Relaxed structures: I4/mmm Bi2O2Se(112) on Fm-3m LiF(100)

2 cells of Bi2O2Se(112) on 10 of LiF(100), with [1-10] along [011]; the film is strained by +4.6% and +2.1% in the plane and −2.2% along its normal. The learned potential PET-MAD placed the film on the substrate, for up to three pairs of terminations. DFT then relaxed up to 6 Å on each side of the interface, with the rest of the substrate held and the rest of the film rigid, and the same atoms of each slab alone.

The interface (36 Bi, 90 F, 90 Li, 36 O and 18 Se atoms), relaxed in r2SCAN+rVV10:
270
Lattice="5.6093 0 0 0 14.0232 0 0 0 51.84" pbc="T T F"
F 1.407 1.402 6.651
F 4.212 1.402 6.651
Li 0.002 2.803 6.733
Li 2.806 2.803 6.733
F 1.407 4.207 6.651
F 4.212 4.207 6.651
Li 0.002 5.607 6.733
Li 2.806 5.607 6.733
F 1.407 7.011 6.651
F 4.212 7.011 6.651
Li 0.002 8.412 6.733
Li 2.806 8.412 6.733
F 1.407 9.816 6.651
F 4.212 9.816 6.651
Li 0.002 11.217 6.733
Li 2.806 11.217 6.733
F 1.407 12.62 6.651
F 4.212 12.62 6.651
Li 0.002 14.021 6.733
Li 2.806 14.021 6.733
F 0.003 -0.001 8.678
F 2.807 -0.001 8.678
Li 1.407 1.404 8.667
Li 4.211 1.404 8.667
F 0.003 2.804 8.678
F 2.807 2.804 8.678
Li 1.407 4.209 8.667
Li 4.211 4.209 8.667
F 0.003 5.609 8.678
F 2.807 5.609 8.678
Li 1.407 7.013 8.667
Li 4.211 7.013 8.667
F 0.003 8.413 8.678
F 2.807 8.413 8.678
Li 1.407 9.818 8.667
Li 4.211 9.818 8.667
F 0.003 11.218 8.678
F 2.807 11.218 8.678
Li 1.407 12.623 8.667
Li 4.211 12.623 8.667
Li 0 0 10.666
Li 2.805 0 10.666
F 1.402 1.402 10.666
F 4.207 1.402 10.666
Li 0 2.805 10.666
Li 2.805 2.805 10.666
F 1.402 4.207 10.666
F 4.207 4.207 10.666
Li 0 5.609 10.666
Li 2.805 5.609 10.666
F 1.402 7.012 10.666
F 4.207 7.012 10.666
Li 0 8.414 10.666
Li 2.805 8.414 10.666
F 1.402 9.816 10.666
F 4.207 9.816 10.666
Li 0 11.219 10.666
Li 2.805 11.219 10.666
F 1.402 12.621 10.666
F 4.207 12.621 10.666
F 0 0 12.65
F 2.805 0 12.65
Li 1.402 1.402 12.65
Li 4.207 1.402 12.65
F 0 2.805 12.65
F 2.805 2.805 12.65
Li 1.402 4.207 12.65
Li 4.207 4.207 12.65
F 0 5.609 12.65
F 2.805 5.609 12.65
Li 1.402 7.012 12.65
Li 4.207 7.012 12.65
F 0 8.414 12.65
F 2.805 8.414 12.65
Li 1.402 9.816 12.65
Li 4.207 9.816 12.65
F 0 11.219 12.65
F 2.805 11.219 12.65
Li 1.402 12.621 12.65
Li 4.207 12.621 12.65
Li 0 0 14.633
Li 2.805 0 14.633
F 1.402 1.402 14.633
F 4.207 1.402 14.633
Li 0 2.805 14.633
Li 2.805 2.805 14.633
F 1.402 4.207 14.633
F 4.207 4.207 14.633
Li 0 5.609 14.633
Li 2.805 5.609 14.633
F 1.402 7.012 14.633
F 4.207 7.012 14.633
Li 0 8.414 14.633
Li 2.805 8.414 14.633
F 1.402 9.816 14.633
F 4.207 9.816 14.633
Li 0 11.219 14.633
Li 2.805 11.219 14.633
F 1.402 12.621 14.633
F 4.207 12.621 14.633
F 0 0 16.616
F 2.805 0 16.616
Li 1.402 1.402 16.616
Li 4.207 1.402 16.616
F 0 2.805 16.616
F 2.805 2.805 16.616
Li 1.402 4.207 16.616
Li 4.207 4.207 16.616
F 0 5.609 16.616
F 2.805 5.609 16.616
Li 1.402 7.012 16.616
Li 4.207 7.012 16.616
F 0 8.414 16.616
F 2.805 8.414 16.616
Li 1.402 9.816 16.616
Li 4.207 9.816 16.616
F 0 11.219 16.616
F 2.805 11.219 16.616
Li 1.402 12.621 16.616
Li 4.207 12.621 16.616
F 1.402 1.39 18.59
F 4.206 1.389 18.599
Li 0.002 2.798 18.583
Li 2.799 2.797 18.583
F 1.402 4.21 18.582
F 4.207 4.21 18.583
Li 0.005 5.623 18.59
Li 2.797 5.623 18.59
F 1.402 7.022 18.599
F 4.207 7.019 18.605
Li 0.001 8.418 18.617
Li 2.801 8.418 18.617
F 1.403 9.819 18.624
F 4.207 9.82 18.63
Li 0.001 11.215 18.627
Li 2.801 11.215 18.627
F 1.402 12.616 18.617
F 4.207 12.618 18.624
Li 0.003 14.013 18.604
Li 2.798 14.013 18.604
F 0.014 2.797 20.535
F 2.789 2.797 20.536
Li 4.205 4.226 20.516
F 0.018 0.004 20.615
F 2.784 0.004 20.615
Li 1.4 1.388 20.578
Li 4.205 1.377 20.576
Li 1.401 4.217 20.551
F 0.015 5.614 20.562
F 2.787 5.614 20.562
Li 1.402 7.017 20.618
Li 4.204 7.013 20.6
F 0.011 8.402 20.623
F 2.795 8.402 20.624
Li 1.403 9.8 20.643
Li 4.206 9.798 20.646
F 0.015 11.225 20.642
F 2.791 11.224 20.643
Li 1.401 12.63 20.641
Li 4.205 12.642 20.623
Li 2.869 2.83 22.426
Li 5.541 2.829 22.423
F 4.206 4.198 22.406
F 4.205 1.448 22.532
Li 2.834 5.578 22.536
Li 5.576 5.578 22.531
F 1.4 4.192 22.592
F 4.205 6.957 22.565
F 4.212 9.788 22.585
Li 2.878 11.264 22.606
Li 5.534 11.268 22.596
F 4.206 12.675 22.559
Li 2.839 0.052 22.669
Li 5.568 0.053 22.666
F 1.399 1.461 22.654
F 1.4 6.954 22.689
Li 2.862 8.326 22.665
Li 5.55 8.323 22.654
F 1.406 9.771 22.691
F 1.4 12.633 22.785
Bi 1.386 2.706 25.229
Bi 1.378 9.865 25.3
O 2.698 8.095 25.45
O 0.062 0.959 25.491
O 2.704 0.959 25.489
Se 4.18 4.169 25.515
O 0.059 8.094 25.451
Se 4.179 11.236 25.55
Bi 1.38 6.412 26.007
Bi 1.383 13.329 26.1
Bi 4.189 1.383 27.101
Bi 4.184 8.441 27.082
O 2.763 6.631 27.761
O 5.602 6.629 27.759
O 2.768 13.633 27.836
O 5.599 13.631 27.835
Se 1.374 3.171 27.895
Se 1.374 10.177 27.981
Bi 4.185 4.936 28.355
Bi 4.186 11.932 28.445
Bi 1.381 0.119 29.73
Bi 1.379 7.108 29.718
Se 4.179 1.95 30.328
O 2.763 5.446 30.323
O 5.603 5.446 30.323
Se 4.179 8.961 30.328
O 2.763 12.457 30.323
O 5.603 12.457 30.323
Bi 1.382 3.708 30.973
Bi 1.382 10.72 30.973
Bi 4.185 5.994 32.11
Bi 4.185 13.006 32.11
Se 1.374 0.772 32.777
O 2.799 4.267 32.772
O 5.567 4.267 32.772
Se 1.374 7.783 32.777
O 2.799 11.279 32.772
O 5.567 11.279 32.772
Bi 4.187 2.53 33.422
Bi 4.187 9.541 33.422
Bi 1.38 4.816 34.559
Bi 1.38 11.828 34.559
O 2.763 3.089 35.221
O 5.603 3.089 35.221
Se 4.179 6.605 35.226
O 2.763 10.101 35.221
O 5.603 10.101 35.221
Se 4.179 13.617 35.226
Bi 1.382 1.352 35.871
Bi 1.382 8.363 35.871
Bi 4.185 3.638 37.008
Bi 4.185 10.649 37.008
O 2.799 1.911 37.67
O 5.567 1.911 37.67
Se 1.374 5.427 37.675
O 2.799 8.923 37.67
O 5.567 8.923 37.67
Se 1.374 12.439 37.675
Bi 4.187 0.173 38.32
Bi 4.187 7.185 38.32
Bi 1.38 2.46 39.457
Bi 1.38 9.471 39.457
O 2.763 0.733 40.119
O 5.603 0.733 40.119
Se 4.179 4.249 40.123
O 2.763 7.744 40.119
O 5.603 7.745 40.119
Se 4.179 11.261 40.123
Bi 1.382 6.007 40.769
Bi 1.382 13.019 40.769
Bi 4.186 1.211 41.982
Bi 4.186 8.223 41.982
Se 1.375 3.042 42.572
O 2.763 6.563 42.608
O 5.604 6.565 42.611
Se 1.375 10.053 42.572
O 2.763 13.575 42.608
O 5.604 13.577 42.611
Bi 4.191 4.686 43.369
Bi 4.191 11.698 43.369
Bi 1.384 6.833 44.348
Bi 1.384 13.845 44.348
Se 4.18 2.057 44.902
O 0.071 5.173 44.934
O 2.697 5.171 44.934
Se 4.18 9.069 44.902
O 0.071 12.185 44.934
O 2.697 12.182 44.934
Bi 1.387 3.436 45.243
Bi 1.387 10.448 45.243

The strained slab of I4/mmm Bi2O2Se(112) alone (36 Bi, 36 O and 18 Se atoms), relaxed in r2SCAN+rVV10:
90
Lattice="5.6093 0 0 0 14.0232 0 0 0 33.6" pbc="T T F"
Bi 1.378 2.75 6.769
Bi 1.378 9.762 6.769
O 0.067 1.021 7.087
O 2.687 1.021 7.087
Se 4.178 4.144 7.091
O 0.067 8.032 7.087
O 2.687 8.033 7.087
Se 4.178 11.155 7.091
Bi 1.377 6.36 7.665
Bi 1.377 13.372 7.665
Bi 4.182 1.464 8.652
Bi 4.182 8.475 8.652
Se 1.373 3.185 9.435
O 2.76 6.615 9.392
O 5.602 6.616 9.392
Se 1.373 10.197 9.435
O 2.76 13.627 9.392
O 5.602 13.628 9.392
Bi 4.184 4.943 9.972
Bi 4.183 11.954 9.972
Bi 1.379 0.102 11.284
Bi 1.379 7.114 11.284
Se 4.178 1.946 11.899
O 2.763 5.441 11.895
O 5.603 5.441 11.895
Se 4.178 8.957 11.899
O 2.763 12.453 11.895
O 5.603 12.453 11.895
Bi 1.382 3.704 12.545
Bi 1.382 10.715 12.545
Bi 4.185 5.99 13.682
Bi 4.185 13.002 13.682
Se 1.374 0.767 14.348
O 2.799 4.263 14.344
O 5.567 4.263 14.344
Se 1.374 7.779 14.348
O 2.799 11.275 14.344
O 5.567 11.275 14.344
Bi 4.187 2.526 14.994
Bi 4.187 9.537 14.994
Bi 1.38 4.812 16.131
Bi 1.38 11.823 16.131
O 2.763 3.085 16.793
O 5.603 3.085 16.793
Se 4.178 6.601 16.797
O 2.763 10.097 16.793
O 5.603 10.097 16.793
Se 4.178 13.613 16.797
Bi 1.382 1.347 17.442
Bi 1.382 8.359 17.442
Bi 4.185 3.634 18.58
Bi 4.185 10.645 18.58
O 2.799 1.907 19.242
O 5.567 1.907 19.242
Se 1.374 5.423 19.246
O 2.799 8.918 19.242
O 5.567 8.918 19.242
Se 1.374 12.434 19.246
Bi 4.187 0.169 19.891
Bi 4.187 7.181 19.891
Bi 1.38 2.456 21.029
Bi 1.38 9.467 21.029
O 2.763 0.729 21.691
O 5.603 0.729 21.691
Se 4.178 4.245 21.695
O 2.763 7.74 21.691
O 5.603 7.74 21.691
Se 4.178 11.256 21.695
Bi 1.382 6.003 22.34
Bi 1.382 13.014 22.34
Bi 4.186 1.207 23.554
Bi 4.186 8.219 23.554
Se 1.374 3.038 24.144
Se 1.374 10.049 24.144
O 2.763 6.559 24.18
O 5.604 6.561 24.183
O 2.763 13.57 24.18
O 5.604 13.573 24.183
Bi 4.191 4.682 24.941
Bi 4.191 11.694 24.941
Bi 1.384 6.829 25.919
Bi 1.384 13.84 25.919
Se 4.18 2.053 26.473
O 0.07 5.169 26.506
O 2.697 5.167 26.505
Se 4.18 9.065 26.473
O 0.07 12.18 26.506
O 2.697 12.178 26.505
Bi 1.387 3.432 26.815
Bi 1.387 10.444 26.815
